Relaxed structures: Im-3m Mo(110) on I41/amd YPO4(100)

12 cells of Mo(110) on 2 of YPO4(100), with [001] along [001]; the film is strained by +2.7% and −4.4% in the plane and +0.6% along its normal. The learned potential PET-MAD placed the film on the substrate, for up to three pairs of terminations. DFT then relaxed up to 6 Å on each side of the interface, with the rest of the substrate held and the rest of the film rigid, and the same atoms of each slab alone.

The interface (Mo72O96P24Y24), relaxed in r2SCAN+rVV10:
216
Lattice="6.0219 0 0 0 13.7222 0 0 0 46.08" pbc="T T F"
O 5.505 0 6.806
O 5.03 3.429 6.806
O 5.505 6.861 6.806
O 5.03 10.29 6.806
P 4.497 0 7.928
O 3.492 1.186 7.917
O 1.023 2.244 7.917
P 0.017 3.431 7.927
O 1.021 4.618 7.913
O 3.493 5.674 7.914
P 4.497 6.861 7.928
O 3.492 8.048 7.917
O 1.023 9.105 7.917
P 0.017 10.291 7.927
O 1.021 11.479 7.913
O 3.493 12.535 7.914
Y 1.41 0 8.048
Y 3.103 3.431 8.05
Y 1.41 6.861 8.048
Y 3.103 10.292 8.05
O 5.389 -0.001 9.216
O 5.149 3.432 9.216
O 5.389 6.86 9.216
O 5.149 10.293 9.216
O 2.481 3.433 10.233
O 2.033 6.859 10.233
O 2.481 10.294 10.233
O 2.033 13.721 10.233
P 3.001 0 11.434
Y 6.004 0.001 11.43
O 3.956 1.206 11.435
O 0.559 2.226 11.435
P 1.514 3.431 11.435
Y 4.534 3.432 11.429
O 0.558 4.636 11.438
O 3.958 5.656 11.437
P 3.001 6.861 11.434
Y 6.004 6.862 11.43
O 3.956 8.067 11.435
O 0.559 9.087 11.435
P 1.514 10.292 11.435
Y 4.534 10.293 11.429
O 0.558 11.497 11.438
O 3.958 12.517 11.437
O 2.054 0 12.644
O 2.462 3.431 12.644
O 2.054 6.861 12.644
O 2.462 10.292 12.644
O 5.473 0 13.668
O 5.065 3.431 13.668
O 5.473 6.861 13.668
O 5.065 10.292 13.668
Y 1.505 0 14.871
P 4.516 0 14.871
O 3.56 1.204 14.871
O 0.956 2.227 14.871
P 0 3.431 14.871
Y 3.011 3.431 14.871
O 0.956 4.634 14.871
O 3.56 5.658 14.871
Y 1.505 6.861 14.871
P 4.516 6.861 14.871
O 3.56 8.065 14.871
O 0.956 9.088 14.871
P 0 10.292 14.871
Y 3.011 10.292 14.871
O 0.956 11.495 14.871
O 3.56 12.519 14.871
O 5.473 0 16.075
O 5.065 3.431 16.075
O 5.473 6.861 16.075
O 5.065 10.292 16.075
O 2.054 0 17.098
O 2.462 3.431 17.098
O 2.054 6.861 17.098
O 2.462 10.292 17.098
Y 0 0 18.302
P 3.011 0 18.302
O 3.967 1.204 18.302
O 0.549 2.227 18.302
P 1.505 3.431 18.302
Y 4.516 3.431 18.302
O 0.549 4.634 18.302
O 3.967 5.658 18.302
Y 0 6.861 18.302
P 3.011 6.861 18.302
O 3.967 8.065 18.302
O 0.549 9.088 18.302
P 1.505 10.292 18.302
Y 4.516 10.292 18.302
O 0.549 11.495 18.302
O 3.967 12.519 18.302
O 2.054 0 19.505
O 2.462 3.431 19.505
O 2.054 6.861 19.505
O 2.462 10.292 19.505
O 5.473 0 20.529
O 5.065 3.431 20.529
O 5.473 6.861 20.529
O 5.065 10.292 20.529
Y 1.507 0.002 21.733
O 3.564 1.206 21.743
O 0.966 2.229 21.729
P 0.003 3.431 21.736
Y 3.021 3.431 21.722
O 0.961 4.636 21.73
O 3.555 5.657 21.732
Y 1.496 6.862 21.724
P 4.514 6.862 21.737
O 3.551 8.063 21.729
O 0.952 9.087 21.744
Y 3.01 10.291 21.732
P 4.531 0.005 21.751
P 6.007 10.289 21.751
O 0.95 11.493 21.758
O 3.565 12.523 21.76
O 5.503 0.022 22.946
O 5.07 3.432 22.944
O 5.469 6.861 22.944
O 5.034 10.274 22.945
O 2.483 3.447 23.936
O 2.035 6.85 23.941
O 2.066 0.06 23.974
O 2.449 10.244 23.968
O 0.483 11.499 25.025
O 4.027 12.526 25.032
P 3.095 0.016 25.11
O 4.059 1.215 25.137
P 1.514 3.446 25.125
O 0.537 4.633 25.137
O 3.982 5.67 25.149
P 3.004 6.856 25.13
O 3.939 8.072 25.148
O 0.454 9.087 25.127
P 1.416 10.287 25.103
Y 0.07 -0.001 25.238
O 0.579 2.231 25.152
Y 4.52 3.441 25.197
Y 6.02 6.862 25.198
Y 4.442 10.303 25.238
O 2.497 3.465 26.314
O 2.024 6.845 26.322
O 2.297 10.327 26.37
O 2.212 13.697 26.378
Mo 2.978 3.948 28.389
Mo 1.537 6.297 28.392
Mo 1.526 10.839 28.407
Mo 2.993 13.126 28.41
Mo 1.481 1.658 28.508
Mo 4.526 1.676 28.532
Mo 6.005 3.999 28.537
Mo 4.536 6.242 28.535
Mo 3.039 8.577 28.509
Mo 6.014 8.57 28.535
Mo 4.547 10.871 28.607
Mo 5.991 13.09 28.603
Mo 3.005 1.692 30.62
Mo 6.011 1.695 30.635
Mo 1.518 3.993 30.626
Mo 4.529 3.979 30.646
Mo 2.999 6.248 30.625
Mo 6.01 6.263 30.645
Mo 4.528 8.546 30.636
Mo 1.512 8.552 30.621
Mo 6.012 10.837 30.699
Mo 2.996 10.853 30.658
Mo 1.521 13.11 30.656
Mo 4.526 13.128 30.696
Mo 1.507 1.695 32.883
Mo 4.515 1.698 32.892
Mo 0.003 3.975 32.882
Mo 3.009 3.978 32.88
Mo 1.508 6.264 32.88
Mo 4.514 6.267 32.883
Mo 0.002 8.544 32.893
Mo 3.01 8.547 32.883
Mo 1.508 10.835 32.895
Mo 4.514 10.829 32.9
Mo 0.003 13.137 32.9
Mo 3.009 13.13 32.894
Mo 0.001 1.691 35.116
Mo 3.011 1.691 35.116
Mo 1.506 3.978 35.116
Mo 4.517 3.978 35.116
Mo 0.001 6.265 35.116
Mo 3.011 6.265 35.116
Mo 1.506 8.552 35.116
Mo 4.517 8.552 35.116
Mo 0.001 10.839 35.116
Mo 3.011 10.839 35.116
Mo 1.506 13.126 35.116
Mo 4.517 13.126 35.116
Mo 1.509 1.691 37.357
Mo 4.52 1.691 37.357
Mo 0.004 3.978 37.357
Mo 3.014 3.978 37.357
Mo 1.509 6.265 37.357
Mo 4.52 6.265 37.357
Mo 0.004 8.552 37.357
Mo 3.014 8.552 37.357
Mo 1.509 10.839 37.357
Mo 4.52 10.839 37.357
Mo 0.004 13.126 37.357
Mo 3.014 13.126 37.357
Mo 0.005 1.69 39.483
Mo 3.016 1.69 39.483
Mo 1.51 3.977 39.483
Mo 4.521 3.977 39.483
Mo 0.005 6.264 39.483
Mo 3.016 6.264 39.483
Mo 1.51 8.551 39.483
Mo 4.521 8.551 39.483
Mo 0.005 10.838 39.483
Mo 3.016 10.838 39.483
Mo 1.51 13.125 39.483
Mo 4.521 13.125 39.483

The strained slab of Im-3m Mo(110) alone (Mo72), relaxed in r2SCAN+rVV10:
72
Lattice="6.0219 0 0 0 13.7222 0 0 0 24" pbc="T T F"
Mo 1.503 1.698 6.517
Mo 4.513 1.698 6.517
Mo 3.008 3.985 6.517
Mo 6.019 3.985 6.517
Mo 1.503 6.272 6.517
Mo 4.513 6.272 6.517
Mo 3.008 8.559 6.517
Mo 6.019 8.559 6.517
Mo 1.503 10.846 6.517
Mo 4.513 10.846 6.517
Mo 3.008 13.133 6.517
Mo 6.019 13.133 6.517
Mo 3.007 1.698 8.629
Mo 6.018 1.698 8.629
Mo 1.502 3.985 8.629
Mo 4.513 3.985 8.629
Mo 3.007 6.272 8.629
Mo 6.018 6.272 8.629
Mo 1.502 8.559 8.629
Mo 4.513 8.559 8.629
Mo 3.007 10.846 8.629
Mo 6.018 10.846 8.629
Mo 1.502 13.133 8.629
Mo 4.513 13.133 8.629
Mo 1.501 1.698 10.876
Mo 4.512 1.698 10.876
Mo 3.007 3.985 10.876
Mo 6.018 3.985 10.876
Mo 1.501 6.272 10.876
Mo 4.512 6.272 10.876
Mo 3.007 8.559 10.876
Mo 6.018 8.559 10.876
Mo 1.501 10.846 10.876
Mo 4.512 10.846 10.876
Mo 3.007 13.133 10.876
Mo 6.018 13.133 10.876
Mo 3.006 1.698 13.109
Mo 6.017 1.698 13.109
Mo 1.501 3.985 13.109
Mo 4.512 3.985 13.109
Mo 3.006 6.272 13.109
Mo 6.017 6.272 13.109
Mo 1.501 8.559 13.109
Mo 4.512 8.559 13.109
Mo 3.006 10.846 13.109
Mo 6.017 10.846 13.109
Mo 1.501 13.133 13.109
Mo 4.512 13.133 13.109
Mo 1.504 1.698 15.351
Mo 4.515 1.698 15.351
Mo 3.009 3.985 15.351
Mo 6.02 3.985 15.351
Mo 1.504 6.272 15.351
Mo 4.515 6.272 15.351
Mo 3.009 8.559 15.351
Mo 6.02 8.559 15.351
Mo 1.504 10.846 15.351
Mo 4.515 10.846 15.351
Mo 3.009 13.133 15.351
Mo 6.02 13.133 15.351
Mo 0 1.698 17.476
Mo 3.01 1.698 17.476
Mo 1.505 3.985 17.476
Mo 4.516 3.985 17.476
Mo 0 6.272 17.476
Mo 3.01 6.272 17.476
Mo 1.505 8.559 17.476
Mo 4.516 8.559 17.476
Mo 0 10.846 17.476
Mo 3.01 10.846 17.476
Mo 1.505 13.133 17.476
Mo 4.516 13.133 17.476
